Relaxed structures from a DFT study of Ca on Al's site at the coherent twin boundary on (111) in Al (Fm-3m)

They can include metastable forms, forms that only their symmetry keeps from distorting, and reference structures, such as a clean host or a free molecule. Many lattices were held, and may come from another functional. Learned potentials proposed many of the starting structures, and made any amorphous part.

A periodic cell with the fault and a point defect at one site (191 Al and 1 Ca atoms), relaxed in r2SCAN:
192
Lattice="8.4618 -4.8854 0 0 9.7708 0 0 0 36.9409" pbc="T T T"
Al 5.641 -3.257 2.228
Al 8.458 -3.255 2.217
Al 4.231 -0.818 2.217
Al 7.048 -0.812 2.218
Al 2.821 1.628 2.214
Al 5.645 1.63 2.217
Al 1.407 4.073 2.217
Al 4.234 4.073 2.217
Al 7.055 4.073 2.218
Al 0 6.514 2.228
Al 2.821 6.51 2.218
Al 1.41 8.953 2.217
Al 7.056 -4.071 4.534
Al 5.639 -1.625 4.534
Al 8.45 -1.622 4.511
Al 1.401 0.809 4.506
Al 4.24 0.809 4.506
Al 7.047 0.815 4.534
Al 2.821 3.268 4.506
Al 5.653 3.264 4.511
Al 1.412 5.696 4.534
Al 4.229 5.696 4.534
Al 0.003 8.146 4.534
Al 2.821 8.129 4.511
Al 7.028 -2.427 6.832
Al 2.821 -0.047 6.756
Al 8.437 0.013 6.832
Al 1.37 2.466 6.756
Al 4.271 2.466 6.756
Al 7.075 2.458 6.832
Al 5.666 4.898 6.832
Al 1.412 7.3 6.832
Al 4.229 7.3 6.832
Al 0.029 0.017 6.87
Al 5.612 0.017 6.87
Al 2.821 4.852 6.87
Al 5.641 -3.257 9.192
Al 8.359 -3.221 9.192
Al 4.251 -0.921 9.192
Al 7.022 -0.797 9.192
Ca 2.821 1.628 9.192
Al 5.743 1.664 9.192
Al 1.328 4.142 9.192
Al 4.313 4.142 9.192
Al 7.081 4.088 9.192
Al 0 6.514 9.192
Al 2.821 6.48 9.192
Al 1.39 8.85 9.192
Al 0.029 0.017 11.514
Al 5.612 0.017 11.514
Al 2.821 4.852 11.514
Al 7.028 -2.427 11.551
Al 2.821 -0.047 11.627
Al 8.437 0.013 11.551
Al 1.37 2.466 11.627
Al 4.271 2.466 11.627
Al 7.075 2.458 11.551
Al 5.666 4.898 11.551
Al 1.412 7.3 11.551
Al 4.229 7.3 11.551
Al 7.056 -4.071 13.85
Al 5.639 -1.625 13.85
Al 7.047 0.815 13.85
Al 1.412 5.696 13.85
Al 4.229 5.696 13.85
Al 0.003 8.146 13.85
Al 8.45 -1.622 13.872
Al 1.401 0.809 13.877
Al 4.24 0.809 13.877
Al 2.821 3.268 13.877
Al 5.653 3.264 13.872
Al 2.821 8.129 13.872
Al 5.641 -3.257 16.155
Al 8.458 -3.255 16.167
Al 4.231 -0.818 16.167
Al 7.048 -0.812 16.165
Al 2.821 1.628 16.17
Al 5.645 1.63 16.167
Al 1.407 4.073 16.167
Al 4.234 4.073 16.167
Al 7.055 4.073 16.165
Al 0 6.514 16.155
Al 2.821 6.51 16.165
Al 1.41 8.953 16.167
Al 4.232 -2.444 18.463
Al 7.05 -2.443 18.463
Al 0.001 0.001 18.464
Al 2.821 -0.002 18.463
Al 5.64 0.001 18.464
Al 1.409 2.443 18.463
Al 4.232 2.443 18.463
Al 7.053 2.442 18.463
Al 0 4.887 18.463
Al 2.821 4.884 18.464
Al 5.641 4.887 18.463
Al 1.409 7.327 18.463
Al 7.052 -4.071 20.758
Al 2.821 -1.629 20.757
Al 5.641 -1.628 20.758
Al 1.41 0.814 20.761
Al 4.231 0.814 20.761
Al 7.051 0.814 20.758
Al -0.001 3.257 20.757
Al 2.821 3.257 20.761
Al 5.642 3.257 20.757
Al 1.41 5.7 20.758
Al 4.231 5.7 20.758
Al 0 8.143 20.758
Al 5.641 -3.257 23.057
Al 1.411 -0.813 23.057
Al 4.23 -0.813 23.057
Al 7.051 -0.814 23.057
Al 0.001 1.629 23.057
Al 2.821 1.628 23.057
Al 5.64 1.629 23.057
Al 1.411 4.07 23.057
Al 4.231 4.07 23.057
Al 7.052 4.071 23.057
Al 0 6.514 23.057
Al 2.821 6.513 23.057
Al 4.23 -2.443 25.349
Al 7.052 -2.442 25.349
Al 0.001 0 25.348
Al 2.821 0.001 25.349
Al 5.641 0 25.348
Al 1.411 2.442 25.349
Al 4.23 2.442 25.349
Al 7.051 2.443 25.349
Al 0 4.885 25.349
Al 2.821 4.885 25.348
Al 5.642 4.885 25.349
Al 1.411 7.328 25.349
Al 7.052 -4.071 27.662
Al 2.821 -1.627 27.662
Al 5.641 -1.628 27.662
Al 1.411 0.815 27.662
Al 4.23 0.815 27.662
Al 7.051 0.814 27.662
Al 0.001 3.256 27.662
Al 2.821 3.256 27.662
Al 5.64 3.256 27.662
Al 1.411 5.699 27.662
Al 4.231 5.699 27.662
Al 0 8.143 27.662
Al 4.23 -2.443 29.975
Al 7.052 -2.442 29.975
Al 0.001 0 29.976
Al 2.821 0.001 29.975
Al 5.641 0 29.976
Al 1.411 2.442 29.975
Al 4.23 2.442 29.975
Al 7.051 2.443 29.975
Al 0 4.885 29.975
Al 2.821 4.885 29.976
Al 5.642 4.885 29.975
Al 1.411 7.328 29.975
Al 5.641 -3.257 32.267
Al 1.411 -0.813 32.268
Al 4.23 -0.813 32.268
Al 7.051 -0.814 32.267
Al 0.001 1.629 32.268
Al 2.821 1.628 32.267
Al 5.64 1.629 32.268
Al 1.411 4.07 32.268
Al 4.231 4.07 32.268
Al 7.052 4.071 32.267
Al 0 6.514 32.267
Al 2.821 6.513 32.267
Al 7.052 -4.071 34.566
Al 2.821 -1.629 34.568
Al 5.641 -1.628 34.566
Al 1.41 0.814 34.564
Al 4.231 0.814 34.564
Al 7.051 0.814 34.566
Al -0.001 3.257 34.568
Al 2.821 3.257 34.564
Al 5.642 3.257 34.568
Al 1.41 5.7 34.566
Al 4.231 5.7 34.566
Al 0 8.143 34.566
Al 4.232 -2.444 36.862
Al 7.05 -2.443 36.862
Al 0.001 0.001 36.86
Al 2.821 -0.002 36.862
Al 5.64 0.001 36.86
Al 1.409 2.443 36.862
Al 4.232 2.443 36.862
Al 7.053 2.442 36.862
Al 0 4.887 36.862
Al 2.821 4.884 36.86
Al 5.641 4.887 36.862
Al 1.409 7.327 36.862

A periodic cell with the fault and a point defect at one site (191 Al and 1 Ca atoms), relaxed in r2SCAN:
192
Lattice="8.4618 -4.8854 0 0 9.7708 0 0 0 36.9409" pbc="T T T"
Al 5.636 -3.254 2.218
Al 1.418 -0.819 2.213
Al 4.23 -0.817 2.225
Al 7.054 -0.813 2.225
Al 0 1.637 2.213
Al 2.826 1.632 2.218
Al 5.639 1.63 2.225
Al 1.408 4.072 2.225
Al 4.231 4.069 2.225
Al 7.044 4.067 2.213
Al 0 6.508 2.218
Al 2.822 6.515 2.225
Al 7.016 -4.051 4.486
Al 2.81 -1.622 4.549
Al 5.626 -1.619 4.531
Al 1.446 0.835 4.486
Al 4.247 0.822 4.531
Al 7.051 0.796 4.531
Al 0 3.244 4.549
Al 2.836 3.267 4.531
Al 5.652 3.263 4.549
Al 1.411 5.681 4.531
Al 4.215 5.708 4.531
Al 0 8.102 4.486
Al 4.237 -2.446 6.862
Al 7.008 -2.353 6.864
Ca 0 0 6.939
Al 2.92 -0.007 6.864
Al 5.641 0 6.863
Al 4.225 2.439 6.862
Al 6.995 2.36 6.864
Al 1.454 2.532 6.864
Al 0 4.892 6.862
Al 2.821 4.885 6.863
Al 5.542 4.878 6.864
Al 1.466 7.246 6.864
Al 5.665 -3.271 9.198
Al 4.259 -0.832 9.222
Al 7.053 -0.781 9.222
Al 2.796 1.615 9.198
Al 5.612 1.613 9.222
Al 1.409 4.104 9.222
Al 4.203 4.053 9.222
Al 0 6.542 9.198
Al 2.85 6.499 9.222
Al 1.478 -0.853 9.306
Al 0 1.706 9.306
Al 6.984 4.032 9.306
Al 4.236 -2.446 11.545
Al 4.226 2.44 11.545
Al 0 4.891 11.545
Al 7.039 -2.435 11.553
Al 0 0 11.581
Al 2.833 0.007 11.553
Al 5.641 0 11.554
Al 7.051 2.428 11.553
Al 1.423 2.45 11.553
Al 2.821 4.885 11.554
Al 5.628 4.893 11.553
Al 1.411 7.313 11.553
Al 2.822 -1.629 13.846
Al 0 3.258 13.846
Al 5.64 3.256 13.846
Al 7.045 -4.068 13.852
Al 5.637 -1.626 13.856
Al 1.416 0.818 13.852
Al 4.235 0.817 13.856
Al 7.052 0.809 13.856
Al 2.825 3.259 13.856
Al 1.41 5.695 13.856
Al 4.227 5.702 13.856
Al 0 8.135 13.852
Al 1.411 -0.815 16.147
Al 0 1.63 16.147
Al 7.051 4.071 16.147
Al 5.64 -3.256 16.153
Al 4.229 -0.815 16.153
Al 7.053 -0.816 16.153
Al 2.822 1.629 16.153
Al 5.642 1.631 16.153
Al 1.409 4.069 16.153
Al 4.233 4.071 16.153
Al 0 6.512 16.153
Al 2.82 6.516 16.153
Al 5.641 0 18.45
Al 2.821 4.885 18.45
Al 4.231 -2.443 18.45
Al 7.052 -2.444 18.452
Al 0 0 18.451
Al 2.819 0 18.452
Al 1.41 2.441 18.452
Al 4.231 2.443 18.45
Al 7.052 2.444 18.452
Al 0 4.885 18.45
Al 5.643 4.886 18.452
Al 1.41 7.329 18.452
Al 7.052 -4.072 20.748
Al 2.82 -1.628 20.747
Al 5.642 -1.629 20.746
Al 1.409 0.814 20.748
Al 4.23 0.814 20.746
Al 7.051 0.815 20.746
Al 0 3.257 20.747
Al 2.82 3.257 20.746
Al 5.641 3.257 20.747
Al 1.41 5.701 20.746
Al 4.232 5.699 20.746
Al 0 8.143 20.748
Al 5.642 -3.257 23.045
Al 1.41 -0.814 23.045
Al 4.231 -0.815 23.046
Al 7.052 -0.814 23.046
Al 0 1.628 23.045
Al 2.82 1.628 23.045
Al 5.641 1.629 23.046
Al 1.41 4.071 23.046
Al 4.231 4.071 23.046
Al 7.052 4.071 23.045
Al 0 6.514 23.045
Al 2.821 6.514 23.046
Al 4.23 -2.442 25.34
Al 7.051 -2.444 25.339
Al 0 0 25.339
Al 2.819 0.001 25.339
Al 5.641 0 25.341
Al 1.41 2.441 25.339
Al 4.232 2.443 25.34
Al 7.053 2.443 25.339
Al 0 4.885 25.34
Al 2.821 4.885 25.341
Al 5.642 4.886 25.339
Al 1.409 7.329 25.339
Al 7.052 -4.071 27.654
Al 2.82 -1.628 27.655
Al 5.641 -1.629 27.654
Al 1.41 0.814 27.654
Al 4.23 0.815 27.654
Al 7.052 0.814 27.654
Al 0 3.257 27.655
Al 2.821 3.256 27.654
Al 5.641 3.257 27.655
Al 1.41 5.7 27.654
Al 4.231 5.7 27.654
Al 0 8.143 27.654
Al 4.231 -2.443 29.968
Al 7.052 -2.444 29.968
Al 0 0 29.968
Al 2.82 0 29.968
Al 5.641 0 29.969
Al 1.41 2.442 29.968
Al 4.231 2.443 29.968
Al 7.052 2.444 29.968
Al 0 4.885 29.968
Al 2.821 4.885 29.969
Al 5.642 4.885 29.968
Al 1.41 7.329 29.968
Al 5.64 -3.256 32.264
Al 1.411 -0.814 32.263
Al 4.231 -0.814 32.263
Al 7.051 -0.814 32.263
Al 0 1.629 32.263
Al 2.822 1.629 32.264
Al 5.641 1.628 32.263
Al 1.41 4.071 32.263
Al 4.231 4.071 32.263
Al 7.051 4.071 32.263
Al 0 6.513 32.264
Al 2.82 6.514 32.263
Al 7.051 -4.071 34.564
Al 2.82 -1.628 34.565
Al 5.641 -1.628 34.562
Al 1.411 0.815 34.564
Al 4.232 0.814 34.562
Al 7.051 0.814 34.562
Al 0 3.256 34.565
Al 2.821 3.258 34.562
Al 5.642 3.257 34.565
Al 1.411 5.699 34.562
Al 4.23 5.699 34.562
Al 0 8.142 34.564
Al 4.23 -2.442 36.859
Al 7.048 -2.441 36.86
Al 0 0 36.858
Al 2.823 0.002 36.86
Al 5.641 0 36.865
Al 1.413 2.444 36.86
Al 4.232 2.443 36.859
Al 7.052 2.439 36.86
Al 0 4.884 36.859
Al 2.821 4.885 36.865
Al 5.639 4.887 36.86
Al 1.41 7.325 36.86

A periodic cell with the fault and a point defect at one site (191 Al and 1 Ca atoms), relaxed in r2SCAN:
192
Lattice="8.4618 -4.8854 0 0 9.7708 0 0 0 36.9409" pbc="T T T"
Al 8.42 -3.233 2.156
Al 4.215 -0.805 2.246
Al 7.033 -0.802 2.224
Al 5.661 1.638 2.224
Al 8.46 1.607 2.224
Al 2.863 1.653 2.156
Al 1.41 4.052 2.246
Al 4.249 4.084 2.224
Al 7.068 4.081 2.246
Al 2.823 6.492 2.224
Al 5.621 6.523 2.224
Al 1.41 8.908 2.156
Al 5.641 -1.628 4.567
Al 8.414 -1.543 4.568
Ca 1.41 0.814 4.566
Al 4.329 0.813 4.568
Al 7.051 0.814 4.569
Al 8.412 3.173 4.568
Al 2.869 3.342 4.568
Al 5.642 3.257 4.567
Al 1.41 5.699 4.567
Al 4.231 5.7 4.569
Al 6.954 5.699 4.568
Al 2.87 8.058 4.568
Al 7.072 -2.454 6.882
Al 5.662 -0.01 6.905
Al 8.46 0.023 6.905
Al 4.211 2.431 6.882
Al 7.032 2.429 6.905
Al 2.823 4.909 6.905
Al 5.62 4.876 6.905
Al 4.25 7.315 6.905
Al 1.41 7.352 6.882
Al 2.863 -0.025 6.979
Al 1.41 2.492 6.979
Al 8.419 4.861 6.979
Al 5.642 -3.258 9.229
Al 4.239 -0.819 9.243
Al 7.053 -0.814 9.229
Al 5.64 1.628 9.229
Al 1.41 4.08 9.243
Al 4.23 4.071 9.229
Al 7.044 4.067 9.243
Al 0 6.515 9.229
Al 2.821 6.515 9.229
Al 8.455 -3.253 9.253
Al 2.827 1.632 9.253
Al 1.41 8.949 9.253
Al 7.046 -2.439 11.555
Al 2.825 -0.002 11.555
Al 5.643 0 11.554
Al 8.461 0.001 11.554
Al 1.41 2.447 11.555
Al 4.237 2.446 11.555
Al 7.051 2.441 11.554
Al 2.822 4.887 11.554
Al 5.639 4.886 11.554
Al 8.458 4.883 11.555
Al 1.41 7.322 11.555
Al 4.232 7.326 11.554
Al 7.051 -4.07 13.848
Al 2.82 -1.629 13.848
Al 5.641 -1.628 13.849
Al 1.41 0.814 13.846
Al 4.231 0.815 13.848
Al 7.051 0.814 13.85
Al -0.001 3.257 13.848
Al 2.821 3.257 13.848
Al 5.642 3.257 13.849
Al 1.41 5.699 13.849
Al 4.231 5.7 13.85
Al 0.001 8.142 13.848
Al 1.41 -0.813 16.148
Al 4.231 -0.814 16.149
Al 7.053 -0.814 16.148
Al 0.001 1.628 16.148
Al 2.819 1.628 16.148
Al 5.641 1.627 16.148
Al 8.461 1.629 16.148
Al 1.41 4.071 16.149
Al 4.23 4.072 16.148
Al 7.051 4.071 16.149
Al 2.822 6.514 16.148
Al 5.641 6.513 16.148
Al 4.231 -2.442 18.445
Al 7.053 -2.443 18.443
Al 0 0 18.444
Al 2.821 0 18.444
Al 5.641 -0.001 18.445
Al 1.41 2.443 18.444
Al 4.23 2.442 18.443
Al 7.051 2.443 18.445
Al 0.001 4.885 18.445
Al 2.82 4.885 18.445
Al 5.641 4.885 18.445
Al 1.41 7.33 18.443
Al 7.053 -4.071 20.739
Al 2.82 -1.628 20.739
Al 5.641 -1.628 20.74
Al 1.41 0.814 20.74
Al 4.23 0.814 20.739
Al 7.051 0.814 20.739
Al 0 3.256 20.739
Al 2.82 3.256 20.739
Al 5.641 3.257 20.74
Al 1.41 5.699 20.74
Al 4.231 5.7 20.739
Al 0.001 8.143 20.739
Al 5.642 -3.257 23.038
Al 1.41 -0.813 23.039
Al 4.231 -0.814 23.037
Al 7.052 -0.815 23.038
Al 0.001 1.628 23.039
Al 2.819 1.628 23.039
Al 5.64 1.629 23.038
Al 1.41 4.071 23.037
Al 4.23 4.07 23.038
Al 7.052 4.071 23.037
Al 0.001 6.515 23.038
Al 2.82 6.515 23.038
Al 4.231 -2.443 25.331
Al 7.052 -2.443 25.332
Al 0 0 25.333
Al 2.82 0 25.333
Al 5.641 0 25.331
Al 1.41 2.442 25.333
Al 4.23 2.442 25.332
Al 7.051 2.443 25.331
Al 0 4.886 25.331
Al 2.82 4.886 25.331
Al 5.641 4.885 25.331
Al 1.41 7.329 25.332
Al 7.052 -4.071 27.645
Al 2.82 -1.628 27.645
Al 5.641 -1.628 27.645
Al 1.41 0.814 27.645
Al 4.23 0.815 27.645
Al 7.051 0.814 27.645
Al 0 3.256 27.645
Al 2.82 3.256 27.645
Al 5.641 3.257 27.645
Al 1.41 5.7 27.645
Al 4.231 5.7 27.645
Al 0.001 8.143 27.645
Al 4.231 -2.442 29.959
Al 7.051 -2.442 29.96
Al 0 0 29.958
Al 2.821 0 29.958
Al 5.641 0 29.959
Al 1.41 2.443 29.958
Al 4.232 2.443 29.96
Al 7.052 2.443 29.959
Al 0 4.885 29.959
Al 2.82 4.885 29.959
Al 5.642 4.885 29.959
Al 1.41 7.327 29.96
Al 8.46 -3.256 32.254
Al 4.23 -0.814 32.253
Al 7.051 -0.813 32.252
Al 2.822 1.629 32.254
Al 5.642 1.628 32.252
Al 8.461 1.628 32.252
Al 1.41 4.071 32.253
Al 4.231 4.072 32.252
Al 7.052 4.071 32.253
Al 2.822 6.513 32.252
Al 5.64 6.513 32.252
Al 1.41 8.955 32.254
Al 1.41 0.814 34.548
Al 7.047 -4.068 34.552
Al 5.638 -1.627 34.551
Al 8.457 -1.626 34.552
Al 4.235 0.817 34.552
Al 7.051 0.814 34.559
Al 2.825 3.259 34.552
Al 5.644 3.259 34.551
Al 1.41 5.696 34.551
Al 4.231 5.7 34.559
Al 0 8.137 34.552
Al 2.82 8.137 34.552
Al 7.042 -2.437 36.845
Al 2.831 -0.006 36.836
Al 4.241 2.448 36.845
Al 1.41 2.454 36.836
Al 8.452 4.88 36.836
Al 1.41 7.317 36.845
Al 4.231 -2.441 36.86
Al 5.64 -0.001 36.86
Al 7.051 2.445 36.86
Al 0.002 4.885 36.86
Al 2.819 4.885 36.86
Al 5.643 4.884 36.86

A periodic cell with the fault and a point defect at one site (191 Al and 1 Ca atoms), relaxed in r2SCAN:
192
Lattice="8.4618 -4.8854 0 0 9.7708 0 0 0 36.9409" pbc="T T T"
Al 5.641 -3.257 2.261
Al 8.365 -3.257 2.26
Al 4.279 -0.898 2.26
Al 7.052 -0.815 2.26
Ca 2.821 1.628 2.261
Al 5.738 1.629 2.26
Al 7.051 4.071 2.26
Al 1.362 4.155 2.26
Al 4.28 4.155 2.26
Al 0 6.514 2.261
Al 2.821 6.515 2.26
Al 1.362 8.872 2.26
Al 2.821 -1.611 4.585
Al 5.659 -1.641 4.604
Al 7.071 0.806 4.604
Al 0.015 3.248 4.585
Al 5.626 3.248 4.585
Al 8.444 3.244 4.604
Al 1.408 5.721 4.604
Al 4.233 5.721 4.604
Al 7.032 5.691 4.604
Al 1.366 0.789 4.672
Al 4.275 0.789 4.672
Al 2.821 3.308 4.672
Al 4.229 -2.443 6.908
Al 7.052 -2.441 6.908
Al 2.821 -0.011 6.932
Al 5.651 -0.006 6.922
Al 1.401 2.448 6.932
Al 4.24 2.448 6.932
Al 7.051 2.444 6.908
Al -0.001 4.884 6.908
Al 2.821 4.897 6.922
Al 5.642 4.884 6.908
Al 8.452 4.88 6.922
Al 1.412 7.328 6.908
Al 5.641 -3.257 9.229
Al 8.459 -3.258 9.235
Al 4.233 -0.816 9.235
Al 7.056 -0.817 9.236
Al 2.821 1.628 9.24
Al 5.644 1.628 9.235
Al 1.41 4.074 9.235
Al 4.232 4.074 9.235
Al 7.047 4.069 9.236
Al 0 6.514 9.229
Al 2.821 6.519 9.236
Al 1.408 8.955 9.235
Al 4.231 -2.443 11.55
Al 7.051 -2.443 11.55
Al 0 0 11.549
Al 2.821 -0.001 11.548
Al 5.641 0 11.549
Al 1.409 2.443 11.548
Al 4.232 2.443 11.548
Al 7.052 2.442 11.55
Al 0 4.886 11.55
Al 2.821 4.885 11.549
Al 5.641 4.886 11.55
Al 1.41 7.328 11.55
Al 7.051 -4.072 13.844
Al 5.642 -1.628 13.844
Al 8.461 -1.628 13.843
Al 1.411 0.814 13.843
Al 4.231 0.814 13.843
Al 7.052 0.814 13.844
Al 2.821 3.257 13.843
Al 5.642 3.257 13.843
Al 1.411 5.7 13.844
Al 4.23 5.7 13.844
Al 0 8.143 13.844
Al 2.821 8.141 13.843
Al 5.641 -3.257 16.141
Al 1.411 -0.814 16.14
Al 4.23 -0.814 16.14
Al 7.051 -0.814 16.141
Al 0.001 1.629 16.14
Al 2.821 1.628 16.141
Al 5.64 1.629 16.14
Al 1.411 4.07 16.14
Al 4.231 4.07 16.14
Al 7.052 4.071 16.141
Al 0 6.514 16.141
Al 2.821 6.513 16.141
Al 4.23 -2.442 18.437
Al 7.052 -2.443 18.437
Al 0 0 18.435
Al 2.821 0.001 18.435
Al 5.641 0 18.435
Al 1.411 2.442 18.435
Al 4.23 2.442 18.435
Al 7.051 2.443 18.437
Al 0 4.885 18.437
Al 2.821 4.885 18.435
Al 5.641 4.885 18.437
Al 1.411 7.329 18.437
Al 7.053 -4.071 20.731
Al 2.821 -1.628 20.732
Al 5.641 -1.627 20.731
Al 1.411 0.815 20.731
Al 4.23 0.815 20.731
Al 7.05 0.814 20.731
Al 0.001 3.257 20.732
Al 2.821 3.256 20.731
Al 5.64 3.257 20.732
Al 1.411 5.699 20.731
Al 4.23 5.699 20.731
Al 0.001 8.143 20.731
Al 5.641 -3.257 23.03
Al 1.411 -0.814 23.03
Al 4.23 -0.814 23.03
Al 7.052 -0.814 23.029
Al 0.001 1.629 23.03
Al 2.821 1.628 23.029
Al 5.64 1.629 23.03
Al 1.411 4.07 23.03
Al 4.231 4.07 23.03
Al 7.051 4.071 23.029
Al 0 6.514 23.03
Al 2.821 6.514 23.029
Al 4.23 -2.442 25.322
Al 7.052 -2.442 25.322
Al 0.001 0.001 25.323
Al 2.821 0.001 25.322
Al 5.64 0.001 25.323
Al 1.411 2.442 25.322
Al 4.23 2.442 25.322
Al 7.051 2.443 25.322
Al 0 4.885 25.322
Al 2.821 4.884 25.323
Al 5.641 4.885 25.322
Al 1.411 7.328 25.322
Al 7.052 -4.07 27.635
Al 2.821 -1.629 27.636
Al 5.64 -1.629 27.635
Al 1.411 0.815 27.635
Al 4.23 0.815 27.635
Al 7.051 0.815 27.635
Al 0 3.257 27.636
Al 2.821 3.256 27.635
Al 5.641 3.257 27.636
Al 1.409 5.699 27.635
Al 4.232 5.699 27.635
Al 0.001 8.142 27.635
Al 4.232 -2.443 29.948
Al 7.051 -2.443 29.948
Al 2.821 -0.002 29.95
Al 1.409 2.444 29.95
Al 4.232 2.444 29.95
Al 7.052 2.442 29.948
Al 0 4.886 29.948
Al 5.641 4.886 29.948
Al 1.409 7.328 29.948
Al 0.001 0.001 29.951
Al 5.64 0.001 29.951
Al 2.821 4.884 29.951
Al 5.641 -3.257 32.249
Al 8.458 -3.255 32.243
Al 4.231 -0.818 32.243
Al 7.049 -0.813 32.242
Al 2.821 1.628 32.239
Al 5.645 1.631 32.243
Al 1.407 4.073 32.243
Al 4.234 4.073 32.243
Al 7.054 4.073 32.242
Al 0 6.514 32.249
Al 2.821 6.511 32.242
Al 1.41 8.953 32.243
Al 8.452 -1.623 34.541
Al 1.4 0.809 34.533
Al 4.241 0.809 34.533
Al 2.821 3.268 34.533
Al 5.651 3.263 34.541
Al 2.821 8.131 34.541
Al 5.642 -1.627 34.554
Al 7.05 0.812 34.554
Al 8.461 3.259 34.554
Al 1.412 5.7 34.554
Al 4.229 5.7 34.554
Al 7.052 5.698 34.554
Al 2.821 -0.052 36.795
Al 1.365 2.469 36.795
Al 4.276 2.469 36.795
Al 7.031 -2.433 36.858
Al 0.014 0.008 36.878
Al 5.627 0.008 36.878
Al 8.444 0.013 36.858
Al 7.072 2.452 36.858
Al 2.821 4.869 36.878
Al 5.659 4.898 36.858
Al 1.408 7.306 36.858
Al 4.233 7.306 36.858
